Relaxed surfaces of Ti16N15 (P4/mmm)

Miller indices refer to the conventional cell with roughly a = 6.0 Å, c = 8.5 Å. A slab's termination, or an adsorbate's site, needn't be the most stable one. Unless it was free, the lattice is the bulk crystal's, which may come from another functional.

A (001) slab (30 N and 32 Ti atoms), relaxed in r2SCAN with the first 31 atoms held:
62
Lattice="5.9814 0 0 0 5.9814 0 0 0 29.5973" pbc="T T F"
N 2.991 0 11.583
Ti 1.536 1.536 11.583
Ti 4.445 1.536 11.583
N 0 2.991 11.583
N 2.991 2.991 11.583
Ti 1.536 4.445 11.583
Ti 4.445 4.445 11.583
Ti 2.991 0 13.65
Ti 0 2.991 13.65
N 1.491 1.491 13.7
N 4.491 1.491 13.7
Ti 2.991 2.991 13.714
N 1.491 4.491 13.7
N 4.491 4.491 13.7
Ti 0 0 13.782
N 0 0 15.815
N 2.991 0 15.815
Ti 1.495 1.495 15.815
Ti 4.487 1.495 15.815
N 0 2.991 15.815
N 2.991 2.991 15.815
Ti 1.495 4.487 15.815
Ti 4.487 4.487 15.815
Ti 0 0 17.848
N 1.491 1.491 17.93
N 4.491 1.491 17.93
Ti 2.991 2.991 17.916
N 1.491 4.491 17.93
N 4.491 4.491 17.93
Ti 2.991 0 17.98
Ti 0 2.991 17.98
N 0 0 7.314
N 2.991 0 7.312
N 0 2.991 7.312
N 2.991 2.991 7.305
Ti 1.493 1.493 7.475
Ti 4.488 1.493 7.475
Ti 1.493 4.488 7.475
Ti 4.488 4.488 7.475
Ti 0 0 9.419
Ti 2.991 0 9.532
N 1.494 1.494 9.459
N 4.488 1.494 9.459
Ti 0 2.991 9.532
Ti 2.991 2.991 9.453
N 1.494 4.488 9.459
N 4.488 4.488 9.459
Ti 1.517 1.517 20.037
Ti 4.465 1.517 20.037
Ti 1.517 4.465 20.037
Ti 4.465 4.465 20.037
N 2.991 0 20.05
N 0 2.991 20.05
N 2.991 2.991 20.065
Ti 2.991 0 22.031
Ti 0 2.991 22.031
Ti 0 0 22.115
Ti 2.991 2.991 22.069
N 1.492 1.492 22.222
N 4.489 1.492 22.222
N 1.492 4.489 22.222
N 4.489 4.489 22.222

A (001) slab (30 N and 32 Ti atoms), relaxed in r2SCAN with the first 31 atoms held:
62
Lattice="5.9814 0 0 0 5.9814 0 0 0 29.5629" pbc="T T F"
N 0 0 11.583
N 2.991 0 11.583
Ti 1.495 1.495 11.583
Ti 4.487 1.495 11.583
N 0 2.991 11.583
N 2.991 2.991 11.583
Ti 1.495 4.487 11.583
Ti 4.487 4.487 11.583
Ti 0 0 13.616
Ti 2.991 0 13.748
N 1.491 1.491 13.698
N 4.491 1.491 13.698
Ti 0 2.991 13.748
Ti 2.991 2.991 13.684
N 1.491 4.491 13.698
N 4.491 4.491 13.698
N 2.991 0 15.815
Ti 1.536 1.536 15.815
Ti 4.445 1.536 15.815
N 0 2.991 15.815
N 2.991 2.991 15.815
Ti 1.536 4.445 15.815
Ti 4.445 4.445 15.815
Ti 2.991 0 17.882
N 1.491 1.491 17.932
N 4.491 1.491 17.932
Ti 0 2.991 17.882
Ti 2.991 2.991 17.947
N 1.491 4.491 17.932
N 4.491 4.491 17.932
Ti 0 0 18.015
N 2.991 0 7.258
N 0 2.991 7.258
N 2.991 2.991 7.308
Ti 1.558 1.558 7.454
Ti 4.423 1.558 7.454
Ti 1.558 4.423 7.454
Ti 4.423 4.423 7.454
Ti 2.991 0 9.445
Ti 0 2.991 9.445
N 1.497 1.497 9.455
N 4.485 1.497 9.455
Ti 2.991 2.991 9.504
N 1.497 4.485 9.455
N 4.485 4.485 9.455
Ti 0 0 9.556
N 2.991 0 20.046
Ti 1.496 1.496 20.036
Ti 4.486 1.496 20.036
N 0 2.991 20.046
Ti 1.496 4.486 20.036
Ti 4.486 4.486 20.036
N 0 0 20.062
N 2.991 2.991 20.066
Ti 0 0 22.045
Ti 2.991 0 22.05
Ti 0 2.991 22.05
Ti 2.991 2.991 22.053
N 1.496 1.496 22.215
N 4.485 1.496 22.215
N 1.496 4.485 22.215
N 4.485 4.485 22.215
